Relaxed structures: Pnna SnWO4(010) on P42/nmc HfO2(100)

2 cells of SnWO4(010) on 3 of HfO2(100), with [001] along [001]; the film is strained by +3.5% and −3.9% in the plane and +0.0% along its normal. The learned potential PET-MAD placed the film on the substrate, for up to three pairs of terminations. DFT then relaxed up to 6 Å on each side of the interface, with the rest of the substrate held and the rest of the film rigid, and the same atoms of each slab alone.

The interface (33 Hf, 130 O, 16 Sn and 16 W atoms), relaxed in r2SCAN+rVV10:
195
Lattice="0 5.1523 0 -10.6927 0 0 0 0 56" pbc="T T F"
O -8.911 0.911 7.062
O -5.347 0.911 7.062
O -1.782 0.911 7.062
O -8.912 3.343 7.127
O -5.348 3.343 7.127
O -1.783 3.343 7.127
Hf -7.129 2.046 7.402
Hf -3.565 2.046 7.402
Hf -0.001 2.046 7.402
Hf -8.91 4.676 8.667
Hf -5.346 4.676 8.667
Hf -1.782 4.676 8.667
O -10.692 0.693 8.914
O -7.127 0.693 8.914
O -3.563 0.693 8.914
O -7.129 3.313 8.961
O -3.565 3.313 8.961
O -0.001 3.313 8.961
O -8.912 4.135 10.727
O -5.348 4.135 10.727
O -1.784 4.135 10.727
O -8.91 1.568 10.883
O -5.346 1.568 10.883
O -1.782 1.568 10.883
Hf -10.691 2.522 10.893
Hf -7.126 2.522 10.893
Hf -3.562 2.522 10.893
Hf -8.911 0 12.566
Hf -5.346 0 12.566
Hf -1.782 0 12.566
O -7.128 1.038 12.566
O -3.564 1.038 12.566
O 0 1.038 12.566
O -7.128 3.615 12.566
O -3.564 3.615 12.566
O 0 3.615 12.566
O -8.911 1.538 14.349
O -5.346 1.538 14.349
O -1.782 1.538 14.349
Hf -7.128 2.576 14.349
Hf -3.564 2.576 14.349
Hf 0 2.576 14.349
O -8.911 4.114 14.349
O -5.346 4.114 14.349
O -1.782 4.114 14.349
Hf -8.911 0 16.131
Hf -5.346 0 16.131
Hf -1.782 0 16.131
O -7.128 1.038 16.131
O -3.564 1.038 16.131
O 0 1.038 16.131
O -7.128 3.615 16.131
O -3.564 3.615 16.131
O 0 3.615 16.131
O -8.911 1.538 17.913
O -5.346 1.538 17.913
O -1.782 1.538 17.913
Hf -7.128 2.576 17.913
Hf -3.564 2.576 17.913
Hf 0 2.576 17.913
O -8.911 4.114 17.913
O -5.346 4.114 17.913
O -1.782 4.114 17.913
Hf -8.911 0 19.695
Hf -5.346 0 19.695
Hf -1.782 0 19.695
O -7.128 1.038 19.695
O -3.564 1.038 19.695
O 0 1.038 19.695
O -7.128 3.615 19.695
O -3.564 3.615 19.695
O 0 3.615 19.695
O -5.32 1.522 21.441
O -1.788 1.587 21.404
Hf -3.566 2.543 21.413
O -8.961 1.573 21.512
Hf -7.113 2.559 21.514
Hf -0.036 2.617 21.49
O -8.881 4.142 21.517
O -5.391 4.096 21.459
O -1.718 4.154 21.515
O -7.128 0.919 23.021
Hf -8.923 0.098 23.249
O -3.6 3.594 23.178
O -3.573 1.025 23.255
O -0.094 1.068 23.262
Hf -5.367 5.099 23.253
O -7.01 3.535 23.375
O -10.619 3.688 23.373
Hf -1.829 5.03 23.412
O -5.48 1.613 24.835
O -8.935 1.813 24.793
Hf -3.572 2.465 24.877
O -1.887 1.301 25.002
Hf -0.299 2.47 24.965
O -1.92 3.802 25.042
Hf -7.233 2.757 25.229
O -5.051 4.146 25.157
O -8.441 4.406 25.295
Sn -9.879 0.164 26.457
Sn -5.604 0.354 26.632
O -3.658 1.363 27.025
O -0.211 2.905 27.051
O -6.372 3.063 27.285
O -8.455 1.41 27.359
O -1.654 4.892 28.233
O -4.362 4.417 28.376
O -9.65 4.588 28.478
W -3.025 0.756 28.728
O -6.904 5.03 28.83
W -0.38 3.328 28.878
W -5.737 3.316 29.017
W -8.319 0.896 29.122
O -2.019 2.317 29.086
O -4.751 1.85 29.325
O -10.047 1.975 29.493
O -7.405 2.405 29.651
O -3.149 0.143 30.498
O -0.591 4.143 30.568
O -8.654 0.09 30.826
O -5.763 4.037 30.776
Sn -10.514 0.657 31.874
Sn -5.168 0.657 31.874
Sn -7.84 3.568 31.878
Sn -2.494 3.568 31.878
O -7.083 0.061 33.09
O -1.736 0.061 33.09
O -9.747 4.164 33.097
O -4.401 4.164 33.097
O -8.542 2.119 34.237
O -5.877 2.14 34.207
O -3.196 2.119 34.237
O -0.531 2.14 34.207
W -7.409 0.806 34.796
W -2.063 0.806 34.796
W -10.082 3.382 34.788
W -4.736 3.382 34.788
O -5.872 4.693 35.347
O -0.525 4.693 35.347
O -8.551 4.716 35.376
O -3.204 4.716 35.376
O -7.071 1.591 36.486
O -1.725 1.591 36.486
O -9.757 2.635 36.494
O -4.41 2.635 36.494
Sn -10.518 0.987 37.706
Sn -5.171 0.987 37.706
Sn -7.841 3.236 37.711
Sn -2.495 3.236 37.711
O -8.603 1.581 38.919
O -3.256 1.581 38.919
O -5.941 2.636 38.925
O -0.594 2.636 38.925
O -9.809 4.658 40.039
O -4.463 4.658 40.039
O -7.141 4.681 40.067
O -1.795 4.681 40.067
W -8.277 0.839 40.625
W -2.93 0.839 40.625
W -5.604 3.414 40.62
W -0.258 3.414 40.62
O -9.813 2.106 41.177
O -7.133 2.08 41.207
O -4.466 2.106 41.177
O -1.786 2.08 41.207
O -8.61 0.061 42.319
O -3.264 0.061 42.319
O -5.933 4.158 42.326
O -0.587 4.158 42.326
Sn -10.514 0.657 43.538
Sn -5.168 0.657 43.538
Sn -7.84 3.568 43.543
Sn -2.494 3.568 43.543
O -7.092 0.091 44.701
O -1.746 0.091 44.701
O -9.748 4.14 44.752
O -4.401 4.14 44.752
O -8.942 1.796 45.849
O -3.596 1.796 45.849
O -6.248 2.342 45.881
O -0.902 2.342 45.881
W -7.562 0.816 46.404
W -2.215 0.816 46.404
W -10.275 3.447 46.431
W -4.929 3.447 46.431
O -5.817 4.897 46.944
O -0.471 4.897 46.944
O -8.384 4.393 47.001
O -3.037 4.393 47.001
O -7.418 1.563 48.073
O -2.071 1.563 48.073
O -9.958 2.784 48.114
O -4.612 2.784 48.114
Sn -8.11 3.325 48.934
Sn -2.763 3.325 48.934

The strained slab of Pnna SnWO4(010) alone (64 O, 16 Sn and 16 W atoms), relaxed in r2SCAN+rVV10:
96
Lattice="0 5.1523 0 -10.6927 0 0 0 0 35.84" pbc="T T F"
Sn -10.264 0.915 6.718
Sn -4.917 0.915 6.718
O -8.415 1.465 7.506
O -3.069 1.465 7.506
O -5.594 2.699 7.538
O -0.248 2.699 7.539
O -9.961 5.004 8.636
O -4.615 5.004 8.636
O -7.174 4.524 8.658
O -1.827 4.523 8.658
W -8.092 0.8 9.191
W -2.746 0.8 9.191
W -5.457 3.421 9.224
W -0.111 3.422 9.224
O -6.765 1.916 9.734
O -1.419 1.916 9.734
O -9.415 2.45 9.768
O -4.068 2.449 9.768
O -8.611 0.096 10.865
O -3.265 0.096 10.864
O -5.923 4.158 10.919
O -0.576 4.157 10.919
Sn -10.515 0.676 12.087
Sn -5.168 0.676 12.087
Sn -7.841 3.587 12.091
Sn -2.495 3.587 12.091
O -7.084 0.08 13.302
O -1.737 0.08 13.302
O -9.748 4.183 13.31
O -4.402 4.183 13.31
O -5.878 2.159 14.419
O -0.532 2.159 14.419
O -8.543 2.138 14.45
O -3.197 2.138 14.45
W -7.41 0.825 15.009
W -2.064 0.825 15.009
W -10.083 3.401 15.001
W -4.737 3.401 15.001
O -8.552 4.735 15.589
O -5.872 4.712 15.559
O -3.205 4.735 15.589
O -0.526 4.712 15.559
O -7.072 1.61 16.699
O -1.726 1.61 16.699
O -9.758 2.654 16.707
O -4.411 2.654 16.707
Sn -10.519 1.006 17.918
Sn -5.172 1.006 17.918
Sn -7.842 3.255 17.924
Sn -2.496 3.255 17.924
O -8.604 1.6 19.132
O -3.257 1.6 19.132
O -5.942 2.655 19.138
O -0.595 2.655 19.138
O -9.81 4.677 20.252
O -7.142 4.7 20.28
O -4.463 4.677 20.252
O -1.796 4.7 20.28
W -8.278 0.858 20.837
W -2.931 0.858 20.837
W -5.605 3.433 20.833
W -0.259 3.433 20.833
O -9.814 2.125 21.39
O -7.134 2.099 21.42
O -4.467 2.125 21.39
O -1.788 2.099 21.42
O -8.611 0.08 22.532
O -3.265 0.08 22.532
O -5.934 4.177 22.539
O -0.588 4.177 22.539
Sn -10.515 0.676 23.751
Sn -5.168 0.676 23.751
Sn -7.841 3.587 23.756
Sn -2.495 3.587 23.756
O -7.093 0.11 24.914
O -1.747 0.11 24.914
O -9.748 4.159 24.965
O -4.402 4.159 24.965
O -8.943 1.815 26.062
O -3.597 1.815 26.062
O -6.249 2.361 26.094
O -0.903 2.361 26.094
W -7.563 0.835 26.617
W -2.216 0.835 26.617
W -10.276 3.466 26.643
W -4.93 3.466 26.643
O -8.385 4.412 27.214
O -3.038 4.412 27.214
O -5.818 4.917 27.156
O -0.472 4.917 27.156
O -7.418 1.582 28.286
O -2.072 1.582 28.286
O -9.959 2.804 28.327
O -4.613 2.804 28.327
Sn -8.111 3.344 29.147
Sn -2.764 3.344 29.147
